Relaxed point defects in MgHgSe2 (I-42d)

Each is one defect in a periodic cell, named by the atoms that it adds and removes. Nearby atoms may have rearranged, and its site needn't be the most stable one. Unless it was free, the lattice is the bulk crystal's, which may come from another functional.

As in place of one Se atom (AsHg12Mg12Se23, charge +1), relaxed in r2SCAN:
48
Lattice="3.0207 -9.0622 -6.0976 3.0207 9.0622 -6.0976 9.0622 -3.0207 6.0976" pbc="T T T"
Se 5.162 -0.834 -10.355
Hg 8.834 0.155 -9.21
Mg 6.194 -2.816 -9.017
Mg 5.841 2.943 -9.006
Se 4.508 -4.348 -7.737
Se 7.742 -1.663 -7.402
Se 4.523 1.644 -7.272
Hg 6.361 -5.665 -6.48
Mg 3.014 -3.059 -6.067
Hg 12.001 -0.052 -6.065
Mg 9.061 2.94 -6.137
Hg 6.178 -0.082 -6.024
Hg 6.132 5.997 -6.043
Mg 9.138 -3.108 -5.872
Mg 2.949 3.092 -5.923
Se 4.442 -1.542 -4.59
Se 7.58 -4.575 -4.456
Se 7.693 1.515 -4.494
Se 4.39 4.641 -4.5
As 3.812 -8.034 -4.379
Se 10.562 -1.575 -4.437
Mg 3.039 -0.026 -3.099
Hg 5.996 3.034 -3.136
Mg 9.044 -6.113 -3.024
Mg 9.088 -0.049 -3.019
Hg 5.908 -2.997 -2.938
Hg 12.127 -2.917 -2.732
Se 1.612 -1.573 -1.66
Se 10.466 -10.646 -1.637
Se 10.658 1.401 -1.56
Se 7.537 -7.547 -1.548
Se 4.485 -4.726 -1.525
Se 10.566 -4.687 -1.516
Se 7.526 -1.419 -1.509
Se 4.533 1.388 -1.537
Se 7.505 4.669 -1.528
Hg 8.749 2.704 -0.437
Hg 9.026 -3.066 -0.033
Mg 6.006 -0.044 0.049
Se 10.671 -7.643 1.487
Se 7.399 -4.559 1.473
Se 10.621 -1.562 1.536
Se 7.463 1.508 1.511
Se 4.551 -1.47 1.56
Hg 9.087 -6.032 2.864
Mg 5.981 -3.027 2.96
Hg 9.054 -0.056 3.02
Mg 9.116 -3.056 5.614

As in place of one Se atom (AsHg12Mg12Se23, charge +3), loosely relaxed in r2SCAN:
48
Lattice="3.0207 -9.0622 -6.0976 3.0207 9.0622 -6.0976 9.0622 -3.0207 6.0976" pbc="T T T"
Mg 6.071 -2.916 -9.15
Mg 5.655 3.342 -8.85
Se 4.391 -4.331 -7.766
Se 7.638 -1.514 -7.707
Se 4.513 1.54 -7.581
Hg 6.221 -4.925 -6.194
Hg 11.823 0.089 -6.226
Mg 9.041 2.962 -6.172
Mg 3.036 -2.865 -6.106
Mg 9.135 -2.84 -6.1
Hg 6.127 -0.036 -6.114
Mg 3.027 2.908 -6.026
Hg 6.279 5.769 -5.901
As 5.206 -8.28 -5.842
Se 13.631 -4.442 -4.467
Se 4.445 -1.424 -4.523
Se 10.457 -1.359 -4.51
Se 7.658 1.508 -4.543
Se 4.381 4.488 -4.514
Se 7.812 -4.305 -4.404
Hg 5.968 -9.087 -3.466
Hg 11.824 2.584 -3.448
Hg 6.345 3.343 -3.261
Mg 9.081 -6.113 -3.023
Hg 11.927 -2.943 -3.014
Hg 6.057 -2.795 -2.957
Mg 3.077 0.034 -2.924
Mg 9.05 0.075 -2.917
Mg 9.093 5.859 -2.913
Se 7.377 -7.495 -1.732
Se 4.585 -4.643 -1.635
Se 10.431 -10.597 -1.537
Se 10.507 -4.607 -1.524
Se 7.557 -1.322 -1.403
Se 10.651 1.431 -1.419
Se 7.564 4.555 -1.328
Se 1.747 -1.273 -1.044
Se 4.166 1.44 -0.973
Mg 11.645 5.818 -0.271
Hg 9.021 -3.052 0.01
Mg 6.006 -0.072 0.182
Hg 9.126 2.947 0.185
Se 10.727 -7.62 1.336
Se 7.434 -4.608 1.515
Se 4.79 -1.755 1.622
Se 10.695 -1.635 1.578
Se 7.489 1.455 1.597
Hg 9.034 -0.216 2.965

As in place of one Se atom (AsHg12Mg12Se23, charge +2, atomic moments summing to 0.6 μB), relaxed in r2SCAN:
48
Lattice="3.0207 -9.0622 -6.0976 3.0207 9.0622 -6.0976 9.0622 -3.0207 6.0976" pbc="T T T"
Se 5.24 -0.78 -10.373
Mg 6.215 -2.828 -9.026
Hg 8.89 0.198 -9.02
Mg 5.896 3.043 -8.99
Se 4.506 -4.329 -7.783
Se 7.743 -1.674 -7.394
Se 4.632 1.629 -7.318
Hg 6.355 -5.639 -6.524
Mg 3.027 -3.055 -6.105
Hg 12.071 -0.145 -6.099
Mg 9.07 2.961 -6.113
Mg 3.013 3.081 -5.977
Mg 9.142 -3.158 -5.887
Hg 6.212 -0.141 -5.92
Se 4.409 -1.545 -4.59
As 3.921 -8.149 -4.45
Se 7.554 -4.584 -4.472
Se 10.564 -1.591 -4.476
Se 7.69 1.534 -4.492
Se 4.394 4.651 -4.53
Mg 9.049 -6.115 -3.072
Mg 3.015 0.005 -3.12
Mg 9.091 -0.049 -3.05
Hg 5.981 3.052 -3.131
Hg 5.931 -2.963 -2.963
Hg 11.986 -2.759 -2.589
Se 10.486 -10.591 -1.76
Se 1.592 -1.556 -1.686
Se 4.515 1.403 -1.565
Se 10.69 1.373 -1.605
Se 7.524 4.672 -1.555
Se 7.595 -7.511 -1.49
Se 4.523 -4.683 -1.508
Se 10.554 -4.693 -1.536
Se 7.527 -1.401 -1.527
Hg 8.777 2.687 -0.521
Hg 8.982 -3.078 -0.058
Hg 3.08 -3.032 0.037
Mg 5.995 -0.018 0.015
Se 10.709 -7.679 1.447
Se 10.646 -1.566 1.449
Se 7.469 1.537 1.446
Se 7.404 -4.542 1.493
Se 4.48 -1.395 1.538
Hg 9.105 -6.063 2.834
Mg 5.929 -2.983 2.915
Hg 9.123 0.003 2.88
Mg 8.952 -3.139 5.504

As in place of one Se atom (AsHg32Mg32Se63, charge -1), relaxed in r2SCAN:
128
Lattice="12.083 12.083 0 -12.083 12.083 0 0 12.083 12.1953" pbc="T T T"
Hg -2.979 3.003 0.005
Hg 3.019 9.04 0.007
Mg 6.06 12.09 0.002
Hg -3.031 15.098 0.005
Hg 3.032 15.102 0.001
Mg -6.039 18.114 -0.001
Mg 0.014 18.138 0.004
Hg -3.03 21.122 0.018
Hg -9.003 9.115 0.051
Hg -9.265 14.941 0.203
Se -1.421 4.568 1.521
Se 1.422 7.541 1.54
Se -4.642 7.569 1.527
Se -1.405 10.576 1.519
Se 4.639 10.574 1.515
As -10.919 13.596 1.535
Se -4.633 13.598 1.53
Se 1.42 13.597 1.531
Se 7.469 13.596 1.534
Se -7.437 16.587 1.476
Se -1.404 16.62 1.516
Se 4.639 16.622 1.523
Se -4.642 19.625 1.536
Se 1.422 19.653 1.523
Se -1.42 22.627 1.517
Se -7.441 10.617 1.568
Hg -9.258 12.262 2.868
Hg -3.029 6.053 3.035
Mg -6.049 9.086 3.045
Mg 0.006 9.062 3.045
Hg -3.029 12.081 3.045
Mg 0.003 15.112 3.049
Mg 6.05 15.108 3.048
Hg -9.005 18.066 3.01
Hg 3.02 18.138 3.048
Hg 3.034 12.075 3.054
Mg -6.061 15.113 3.055
Mg 12.046 15.168 3.121
Hg -3.016 18.121 3.057
Mg -6.038 21.15 3.055
Mg 0.02 21.162 3.068
Hg -2.973 24.17 3.053
Se -7.561 13.675 4.549
Se -1.504 7.652 4.574
Se -4.522 10.472 4.578
Se 1.515 10.475 4.574
Se -1.503 13.692 4.572
Se 4.542 13.695 4.577
Se -10.544 16.545 4.603
Se -4.522 16.514 4.574
Se 1.517 16.521 4.574
Se 7.559 16.519 4.574
Se -7.548 19.733 4.57
Se -1.507 19.737 4.574
Se 4.542 19.737 4.574
Se 1.559 22.533 4.568
Se -4.517 22.561 4.569
Se -1.524 25.776 4.627
Mg -3.011 9.065 6.094
Hg -6.068 12.099 6.06
Hg 0.015 12.088 6.114
Mg -9.028 15.091 6.087
Mg -3.009 15.111 6.1
Mg 3.03 15.112 6.102
Hg -12.071 18.123 6.105
Hg -6.035 18.118 6.095
Hg 0 18.127 6.108
Hg 6.039 18.116 6.098
Mg -9.046 21.151 6.096
Mg -3.01 21.154 6.102
Mg 3.031 21.152 6.101
Hg 0.046 24.106 6.053
Hg -6.026 24.154 6.107
Mg -3.03 27.195 6.122
Se -1.603 10.57 7.624
Se -4.437 13.596 7.6
Se 1.615 13.608 7.626
Se -7.642 16.619 7.632
Se -1.603 16.617 7.629
Se 4.444 16.615 7.63
Se -10.457 19.64 7.617
Se -4.428 19.642 7.618
Se 1.618 19.64 7.615
Se 7.659 19.637 7.614
Se -7.645 22.662 7.631
Se -1.604 22.663 7.631
Se 4.445 22.66 7.63
Se -4.437 25.684 7.631
Se 1.618 25.671 7.606
Se -1.602 28.703 7.636
Mg -3.039 12.085 9.121
Hg -6.023 15.105 9.145
Mg -3.017 18.129 9.144
Mg 3.022 18.13 9.14
Mg 9.064 18.13 9.148
Hg -12.067 21.136 9.149
Hg 0.002 21.134 9.141
Hg 6.043 21.137 9.149
Mg -3.018 24.173 9.146
Mg 3.025 24.171 9.143
Hg 0.019 27.169 9.137
Hg 0.045 15.149 9.2
Mg -9.053 18.132 9.15
Hg -6.034 21.145 9.158
Mg -9.038 24.194 9.162
Hg -6.074 27.148 9.192
Se -1.527 13.495 10.619
Se -10.544 22.728 10.646
Se -4.515 16.712 10.679
Se 1.553 16.743 10.676
Se -7.55 19.542 10.679
Se -1.513 19.543 10.672
Se 4.538 19.535 10.671
Se -4.529 22.769 10.673
Se 1.52 22.752 10.671
Se 7.56 22.751 10.671
Se -7.58 25.61 10.708
Se -1.503 25.581 10.674
Se 4.543 25.579 10.671
Se -4.525 28.798 10.664
Se 1.517 28.798 10.672
Se -1.507 31.618 10.67
Mg 12.054 24.117 12.127
Mg -6.031 18.132 12.189
Mg 0.021 18.125 12.176
Hg -3.028 21.145 12.191
Mg -6.067 24.177 12.189
Mg 0.011 24.168 12.194

As in place of one Se atom (AsHg32Mg32Se63, atomic moments summing to 0.6 μB), relaxed in r2SCAN:
128
Lattice="12.083 12.083 0 -12.083 12.083 0 0 12.083 12.1953" pbc="T T T"
Mg 0.047 6.01 0.006
Mg -6.045 6.066 0.007
Hg 3.009 9.042 0.012
Mg -6.03 12.072 0.007
Mg 0.015 12.085 0.005
Hg -9.138 14.74 0.045
Hg -3.024 15.083 0.01
Hg 3.023 15.097 0.007
Hg 9.047 15.09 0.007
Mg -6.057 18.096 0.002
Mg 0.015 18.144 0.006
Hg -3.06 21.099 0.006
Hg -9.005 9.129 0.097
Se -7.474 16.512 1.442
Se -1.413 4.523 1.53
Se 1.424 7.538 1.544
Se -4.641 7.577 1.539
Se -1.399 10.573 1.522
Se 4.641 10.568 1.515
As -10.838 13.584 1.549
Se -4.631 13.599 1.539
Se 1.417 13.597 1.535
Se 7.446 13.594 1.536
Se -1.399 16.622 1.513
Se 4.636 16.624 1.526
Se -4.647 19.612 1.542
Se 1.418 19.658 1.533
Se -1.422 22.657 1.508
Se -7.474 10.681 1.607
Hg -3.037 6.046 3.037
Hg -3.003 12.086 3.04
Hg 3.035 12.065 3.042
Hg -9.132 12.421 3.031
Hg -8.992 18.051 2.975
Hg 3.017 18.123 3.041
Hg -3.026 24.149 3.044
Mg -6.065 9.102 3.051
Mg 0.007 9.062 3.052
Mg -6.036 15.126 3.063
Mg 0.004 15.115 3.05
Mg 6.041 15.114 3.056
Hg -2.978 18.132 3.057
Mg -6.051 21.141 3.061
Mg 0.032 21.191 3.058
Mg 11.931 15.131 3.209
Se 1.584 22.593 4.54
Se -1.497 7.634 4.566
Se -4.505 10.462 4.565
Se 1.515 10.476 4.573
Se -1.502 13.698 4.571
Se 4.538 13.692 4.57
Se -10.552 16.51 4.565
Se -4.511 16.537 4.572
Se 1.517 16.521 4.574
Se 7.554 16.523 4.579
Se -7.564 19.705 4.557
Se -1.486 19.769 4.569
Se 4.523 19.752 4.568
Se -4.534 22.546 4.579
Se -7.474 13.711 4.656
Se -1.562 25.708 4.673
Mg -2.999 9.05 6.092
Hg 0.005 12.079 6.102
Mg -9.045 15.121 6.124
Mg -3.009 15.11 6.096
Mg 3.03 15.103 6.095
Hg -6.04 18.118 6.101
Hg -0.003 18.125 6.094
Hg 6.033 18.141 6.076
Mg -9.053 21.137 6.086
Mg -3.009 21.153 6.107
Mg 3.02 21.165 6.1
Hg -6.051 24.146 6.1
Hg 0.049 24.055 6.12
Hg 6.071 24.086 6.128
Mg -3.036 27.198 6.132
Hg 0.016 30.188 6.097
Se -1.606 10.571 7.622
Se -4.449 13.613 7.604
Se 1.608 13.607 7.618
Se -1.607 16.627 7.621
Se 4.437 16.631 7.61
Se -10.47 19.638 7.62
Se -4.425 19.64 7.623
Se 1.618 19.638 7.617
Se 7.656 19.637 7.613
Se -7.651 22.641 7.628
Se -4.438 25.67 7.627
Se 1.611 25.674 7.62
Se -1.597 28.701 7.639
Se -7.648 16.64 7.657
Se -1.609 22.643 7.662
Se 4.43 22.643 7.653
Mg -3.056 12.087 9.107
Mg 3.021 12.089 9.138
Hg 6.076 15.149 9.122
Mg 3.018 18.118 9.147
Mg 9.075 18.143 9.147
Hg -12.063 21.15 9.145
Hg 0.067 15.185 9.159
Mg -3.018 18.128 9.151
Mg -9.059 18.154 9.177
Hg -6.029 21.13 9.156
Hg 0.014 21.112 9.167
Hg 6.045 21.111 9.161
Mg -3.022 24.175 9.159
Mg 3.021 24.18 9.154
Hg 0.019 27.169 9.153
Hg 6.052 27.19 9.165
Se -1.568 13.555 10.577
Se -7.477 25.564 10.609
Se -4.534 16.734 10.686
Se 1.596 16.684 10.72
Se -1.489 19.509 10.692
Se 4.526 19.526 10.678
Se -7.568 19.579 10.71
Se -4.514 22.747 10.683
Se 7.553 22.749 10.666
Se -10.558 22.766 10.693
Se 1.52 22.757 10.675
Se -1.503 25.579 10.68
Se 4.536 25.58 10.68
Se -4.507 28.812 10.677
Se 1.516 28.802 10.681
Se -1.499 31.635 10.676
Mg 11.936 24.153 12.051
Hg -3.001 21.123 12.194
Mg 6.052 24.164 12.193

One Se vacancy (Hg12Mg12Se23, charge +2), relaxed in r2SCAN:
47
Lattice="3.0207 -9.0622 -6.0976 3.0207 9.0622 -6.0976 9.0622 -3.0207 6.0976" pbc="T T T"
Mg 6.04 -3.007 -9.224
Mg 5.688 3.41 -8.771
Hg 9.417 -0.384 -8.731
Se 4.513 -4.423 -7.694
Se 7.494 -1.653 -7.572
Se 4.503 1.555 -7.61
Hg 6.437 -5.662 -6.483
Mg 3.064 -2.989 -6.131
Mg 9.066 -3.045 -6.05
Mg 9.06 3.009 -6.096
Hg 12.065 -0.033 -6.031
Hg 6.081 0.066 -6.026
Hg 6.005 5.945 -6.027
Se 13.669 -4.478 -4.552
Se 4.424 -1.47 -4.607
Se 10.442 -1.487 -4.562
Se 7.687 1.523 -4.552
Se 4.418 4.465 -4.552
Se 7.631 -4.507 -4.499
Mg 9.092 -6.079 -3.079
Hg 6.009 -2.872 -3.051
Mg 3.002 0.008 -3.071
Hg 11.975 -3.009 -3.042
Mg 9.074 0.024 -3.003
Hg 6.12 3.037 -3.036
Se 10.511 -10.62 -1.594
Se 1.57 -1.479 -1.551
Se 4.554 1.389 -1.554
Se 7.581 -7.443 -1.509
Se 10.559 -4.659 -1.537
Se 4.59 -4.583 -1.517
Se 7.568 -1.403 -1.506
Se 10.615 1.437 -1.522
Se 7.572 4.661 -1.511
Mg 11.71 5.649 -0.434
Hg 9.042 -3.066 -0.025
Mg 6.074 0.024 0.002
Mg 12.048 -0.044 0.009
Hg 9.076 3.015 -0.005
Se 10.707 -7.552 1.452
Se 7.45 -4.546 1.513
Se 10.648 -1.561 1.497
Se 4.601 -1.507 1.465
Se 7.484 1.512 1.508
Hg 9.064 -6.054 2.975
Mg 6.015 -3.023 2.976
Hg 9.088 -0.044 2.966

One Se vacancy (Hg12Mg12Se23, charge -2), relaxed in r2SCAN:
47
Lattice="3.0207 -9.0622 -6.0976 3.0207 9.0622 -6.0976 9.0622 -3.0207 6.0976" pbc="T T T"
Mg 6.112 -3.004 -9.124
Mg 6.117 3.014 -8.951
Se 7.691 -1.599 -7.703
Se 4.654 -4.424 -7.586
Se 4.543 1.556 -7.548
Hg 5.014 -7.096 -6.076
Mg 3.089 -3.07 -6.125
Mg 8.972 -3.127 -6.098
Hg 6.132 -0.224 -6.124
Mg 3.047 3.029 -6.073
Se 7.549 -4.751 -4.723
Se 13.82 -4.426 -4.606
Se 10.454 -1.569 -4.597
Se 7.677 1.487 -4.622
Se 4.493 4.559 -4.605
Se 4.462 -1.573 -4.54
Mg 9.056 -6.021 -3.103
Hg 6.234 -3.17 -3.146
Mg 9.072 -0.01 -3.072
Hg 5.054 -7.959 -3.01
Hg 12.097 -3.005 -3.045
Mg 3.119 0.025 -3.044
Hg 6.03 2.95 -3.036
Se 10.582 -10.644 -1.603
Se 7.607 -7.45 -1.551
Se 1.601 -1.478 -1.577
Se 7.581 4.658 -1.579
Se 10.605 -4.653 -1.53
Se 7.578 -1.437 -1.535
Se 4.539 1.447 -1.489
Se 10.602 1.403 -1.542
Se 4.598 -4.545 -1.432
Hg 9.019 -9.069 -0.056
Mg 6.137 -6.059 -0.01
Hg 9.118 -3.009 0.022
Mg 6.028 -0.016 -0.018
Hg 9.129 3.13 -0.038
Hg 3.228 -2.874 0.17
Se 7.519 1.559 1.449
Se 10.795 -7.69 1.53
Se 7.502 -4.528 1.563
Se 10.698 -1.486 1.563
Se 4.566 -1.25 1.673
Hg 9.173 -6.11 3.016
Mg 5.995 -2.92 2.957
Hg 9.117 0.185 3.101
Mg 9.133 -3.002 5.91

One Se vacancy (Hg12Mg12Se23, charge -1, atomic moments summing to 0.6 μB), relaxed in r2SCAN:
47
Lattice="3.0207 -9.0622 -6.0976 3.0207 9.0622 -6.0976 9.0622 -3.0207 6.0976" pbc="T T T"
Mg 6.076 -3.023 -9.114
Mg 6.165 2.99 -9.047
Se 7.634 -1.542 -7.722
Se 4.635 -4.49 -7.557
Se 4.594 1.566 -7.627
Mg 3.06 -3.079 -6.131
Mg 8.964 -3.08 -6.119
Hg 6.102 -0.152 -6.088
Hg 12.005 -0.014 -6.149
Mg 3.079 3.02 -6.122
Hg 5.299 -6.821 -5.84
Se 7.517 -4.733 -4.747
Se 13.816 -4.432 -4.599
Se 4.449 -1.575 -4.561
Se 10.427 -1.553 -4.589
Se 7.639 1.51 -4.571
Se 4.467 4.547 -4.591
Hg 5.359 -8.295 -3.263
Mg 9.026 -6.012 -3.115
Hg 6.22 -3.131 -3.142
Hg 12.087 -3.013 -3.064
Mg 3.101 0.013 -3.066
Mg 9.054 0.004 -3.049
Hg 5.991 2.986 -2.989
Se 10.623 -10.623 -1.55
Se 7.54 -7.442 -1.567
Se 7.567 4.666 -1.552
Se 10.59 -4.659 -1.549
Se 4.601 -4.597 -1.482
Se 1.613 -1.449 -1.542
Se 7.557 -1.435 -1.524
Se 4.479 1.431 -1.456
Se 10.601 1.413 -1.535
Mg 0.108 0.036 -0.134
Mg 6.104 -6.051 0.028
Hg 9.116 -3.017 0.011
Mg 6.01 -0.024 0.001
Hg 9.124 3.118 -0.027
Hg 3.197 -2.945 0.15
Se 10.764 -7.682 1.521
Se 10.714 -1.488 1.522
Se 7.496 1.554 1.459
Se 7.494 -4.513 1.571
Se 4.536 -1.292 1.673
Hg 9.157 -6.089 3.031
Mg 6.017 -2.92 3.014
Hg 9.123 0.152 3.04

One Mg vacancy (Hg12Mg11Se24, charge -2), relaxed in r2SCAN:
47
Lattice="3.0207 -9.0622 -6.0976 3.0207 9.0622 -6.0976 9.0622 -3.0207 6.0976" pbc="T T T"
Mg 6.001 -2.987 -9.202
Se 4.532 -4.432 -7.657
Se 7.564 -1.613 -7.649
Se 4.524 1.606 -7.642
Mg 9.075 -3.016 -6.116
Hg 6.044 -0.007 -6.138
Hg 5.901 -6.1 -5.976
Se 4.299 -7.677 -4.685
Se 13.834 -4.413 -4.671
Se 7.646 -4.539 -4.593
Se 4.422 -1.516 -4.574
Se 10.48 -1.532 -4.56
Se 7.636 1.512 -4.565
Se 4.45 4.548 -4.6
Hg 5.968 -8.919 -3.136
Mg 3.064 -6.097 -3.113
Hg 12.173 -3.157 -3.13
Mg 9.083 0.002 -3.055
Mg 9.058 -6.047 -3.049
Hg 6.04 -3.037 -3.037
Mg 2.974 -0.04 -3.013
Hg 6.013 3.056 -3.01
Se 7.566 -7.466 -1.508
Se 4.519 -4.653 -1.525
Se 10.562 -4.625 -1.517
Se 7.557 -1.409 -1.52
Se 4.499 1.424 -1.514
Se 10.579 1.422 -1.535
Se 7.585 4.614 -1.505
Se 10.681 -10.815 -1.435
Se 1.414 -1.296 -1.442
Hg 9.133 -9.206 -0.12
Hg 2.967 -2.898 -0.119
Mg 12.082 -6.073 -0.014
Mg 6.053 -6.042 0.012
Mg 6.018 0.007 -0.001
Mg 12.083 0.003 -0.01
Hg 9.064 -3.022 0.067
Hg 9.197 3.085 0.143
Se 10.66 -7.589 1.497
Se 4.629 -1.504 1.541
Se 10.673 -1.484 1.545
Se 7.458 1.522 1.508
Se 7.459 -4.556 1.556
Hg 9.23 -6.001 3.131
Mg 6.075 -2.976 3.082
Hg 8.917 -0.067 3.151

One Mg vacancy (Hg12Mg11Se24, charge -1, atomic moments summing to 0.7 μB), relaxed in r2SCAN:
47
Lattice="3.0207 -9.0622 -6.0976 3.0207 9.0622 -6.0976 9.0622 -3.0207 6.0976" pbc="T T T"
Mg 5.996 -2.962 -9.201
Se 4.542 -4.417 -7.645
Se 7.56 -1.604 -7.648
Se 4.52 1.589 -7.638
Mg 9.064 -3.023 -6.122
Hg 12.127 -0.144 -6.149
Hg 6.043 -0.016 -6.122
Mg 3.03 3.025 -6.117
Mg 9.062 3.011 -6.083
Hg 5.912 -6.098 -5.981
Se 4.284 -7.674 -4.709
Se 13.854 -4.389 -4.702
Se 7.644 -4.545 -4.588
Se 10.486 -1.555 -4.555
Se 4.412 -1.516 -4.56
Se 7.632 1.508 -4.564
Se 4.438 4.544 -4.583
Hg 5.936 -8.902 -3.122
Mg 3.058 -6.115 -3.085
Mg 9.062 -6.052 -3.052
Hg 12.183 -3.183 -3.112
Hg 6.052 -3.029 -3.052
Mg 9.076 -0.007 -3.063
Mg 2.998 0.024 -3.037
Hg 6.035 3.052 -3.001
Se 10.68 -10.771 -1.482
Se 7.567 -7.485 -1.508
Se 4.512 -4.632 -1.524
Se 10.563 -4.634 -1.519
Se 1.456 -1.374 -1.515
Se 7.556 -1.411 -1.525
Se 4.505 1.436 -1.506
Se 10.561 1.412 -1.528
Se 7.589 4.616 -1.501
Mg 12.081 -6.064 -0.008
Hg 9.073 -3.01 0.042
Hg 2.992 -2.936 -0.002
Mg 6.028 0.007 -0.01
Hg 9.202 3.102 0.151
Se 10.662 -7.595 1.512
Se 7.461 -4.553 1.534
Se 10.667 -1.469 1.532
Se 7.466 1.523 1.504
Se 4.627 -1.479 1.557
Hg 9.127 -6.049 3.101
Mg 6.066 -3.008 3.069
Hg 8.972 -0.014 3.124

One Hg vacancy (Hg11Mg12Se24, charge -2), relaxed in r2SCAN:
47
Lattice="3.0207 -9.0622 -6.0976 3.0207 9.0622 -6.0976 9.0622 -3.0207 6.0976" pbc="T T T"
Mg 6.048 0.001 -12.184
Mg 6.111 -2.981 -9.106
Mg 5.985 2.971 -9.095
Hg 8.933 -0.157 -9.027
Se 4.538 -4.42 -7.611
Se 7.412 -1.546 -7.486
Se 4.672 1.544 -7.479
Mg 8.999 -2.997 -6.165
Mg 3.078 2.983 -6.154
Hg 6.065 -6.047 -6.075
Hg 12.019 0.019 -6.082
Mg 9.029 2.959 -6.058
Hg 6.052 5.973 -6.076
Mg 3.06 -2.958 -6.045
Se 4.501 -1.366 -4.716
Se 7.585 1.369 -4.732
Se 4.44 -7.559 -4.557
Se 7.64 -4.503 -4.553
Se 10.465 -1.548 -4.574
Se 13.694 -4.511 -4.543
Se 4.426 4.503 -4.547
Hg 5.863 -2.907 -3.161
Hg 6.2 2.891 -3.184
Mg 9.058 -6.028 -3.058
Mg 3.071 -0.058 -3.102
Mg 9.011 0.047 -3.125
Hg 12.089 3.007 -3.03
Hg 12.188 -2.836 -2.924
Se 7.533 -7.457 -1.565
Se 10.598 -4.629 -1.553
Se 7.542 -1.417 -1.556
Se 4.535 1.422 -1.551
Se 10.564 -10.668 -1.52
Se 4.553 -4.64 -1.541
Se 1.53 -1.413 -1.517
Se 10.554 1.393 -1.527
Se 7.535 4.623 -1.547
Hg 9.076 -3.016 -0.046
Mg 6.037 -0.002 -0.029
Hg 9.085 3.07 0.008
Se 10.681 -7.558 1.518
Se 7.458 -4.538 1.513
Se 4.623 -1.496 1.524
Se 10.673 -1.508 1.518
Se 7.454 1.51 1.513
Mg 6.038 -3.023 3.036
Hg 9.091 0.011 3.064

One interstitial Se atom (Hg12Mg12Se25, charge -2), loosely relaxed in r2SCAN:
49
Lattice="3.0207 -9.0622 -6.0976 3.0207 9.0622 -6.0976 9.0622 -3.0207 6.0976" pbc="T T T"
Mg 6.06 -2.95 -9.198
Mg 5.97 2.965 -9.13
Se 4.512 -4.337 -7.698
Se 7.562 -1.535 -7.673
Se 4.399 1.65 -7.607
Hg 5.96 -5.844 -6.127
Mg 9.046 -2.948 -6.128
Hg 12.043 -0.052 -6.052
Hg 5.912 -0.009 -6.066
Hg 6.039 6.02 -5.908
Se 4.269 -1.687 -4.87
Se 7.554 1.614 -4.657
Se 7.717 -4.488 -4.567
Se 13.692 -4.407 -4.553
Se 4.308 4.471 -4.623
Se 4.462 -7.503 -4.546
Se 10.362 -1.437 -4.538
Se 2.114 1.204 -4.149
Hg 5.849 -3.273 -3.207
Hg 6.138 -9.079 -3.134
Mg 9.076 -6.058 -3.088
Hg 11.943 -3.006 -2.963
Mg 8.758 -0.012 -3.006
Hg 5.909 3.037 -2.991
Mg 9.102 6.032 -2.982
Mg 3.837 -0.13 -2.767
Se 6.331 -0.906 -2.31
Se 10.655 1.697 -1.72
Se 10.632 -10.645 -1.511
Se 7.575 -7.456 -1.538
Se 4.439 -4.695 -1.488
Se 10.358 -4.557 -1.527
Se 7.542 4.674 -1.499
Se 1.83 -1.271 -1.409
Se 4.711 1.661 -1.085
Se 9.224 -0.747 -0.603
Mg 11.867 -6.082 -0.229
Mg 6.048 -6.044 -0.038
Mg 11.707 -0.142 0.009
Mg 0.079 0.034 0.001
Mg 6.55 -0.034 0.047
Hg 9.137 3.035 0.002
Hg 8.778 -3.021 0.312
Se 10.684 -7.574 1.492
Se 4.816 -1.49 1.503
Se 7.449 -4.681 1.663
Se 7.681 1.537 1.726
Hg 9.432 -0.231 2.992
Hg 9.45 -5.9 3.223

One interstitial Se atom (Hg12Mg12Se25, charge -1, atomic moments summing to 0.7 μB), relaxed in r2SCAN:
49
Lattice="3.0207 -9.0622 -6.0976 3.0207 9.0622 -6.0976 9.0622 -3.0207 6.0976" pbc="T T T"
Mg 6.07 -2.966 -9.172
Mg 5.973 2.993 -9.111
Se 4.529 -4.374 -7.687
Se 7.556 -1.542 -7.639
Se 4.429 1.664 -7.563
Hg 5.927 -5.976 -6.151
Mg 3.085 -9.019 -6.103
Mg 9.052 -2.954 -6.107
Hg 6.002 0.045 -6.044
Hg 12.075 -0.02 -6.04
Hg 6.014 6.028 -5.949
Se 4.348 -1.614 -4.781
Se 7.694 -4.554 -4.628
Se 13.715 -4.459 -4.584
Se 7.639 1.629 -4.629
Se 4.33 4.484 -4.61
Se 4.435 -7.518 -4.523
Se 10.415 -1.462 -4.529
Hg 5.916 -3.331 -3.184
Hg 6.109 -9.066 -3.083
Mg 9.028 -6.013 -3.029
Hg 12.092 -2.967 -3.036
Mg 8.939 0.04 -3.002
Hg 5.99 3.065 -3.04
Mg 3.602 -0.104 -2.838
Se 6.55 -0.96 -2.356
Se 10.552 -4.616 -1.569
Se 10.627 1.619 -1.623
Se 10.615 -10.63 -1.505
Se 7.569 -7.449 -1.507
Se 4.452 -4.674 -1.477
Se 7.548 4.694 -1.518
Se 1.744 -1.292 -1.445
Se 4.668 1.596 -1.25
Se 8.822 -0.881 -0.549
Mg 11.983 -6.107 -0.126
Mg 6.082 -5.995 -0.02
Mg 11.756 -0.075 0.002
Hg 9.056 3.055 0.011
Mg 6.334 -0.014 0.051
Hg 9.253 -3.275 0.32
Se 10.679 -7.545 1.533
Se 4.738 -1.489 1.513
Se 7.47 -4.606 1.64
Se 7.539 1.593 1.675
Se 11.018 -1.686 1.877
Hg 9.215 -0.094 2.959
Mg 6.089 -2.994 3.09
Hg 9.305 -5.928 3.217
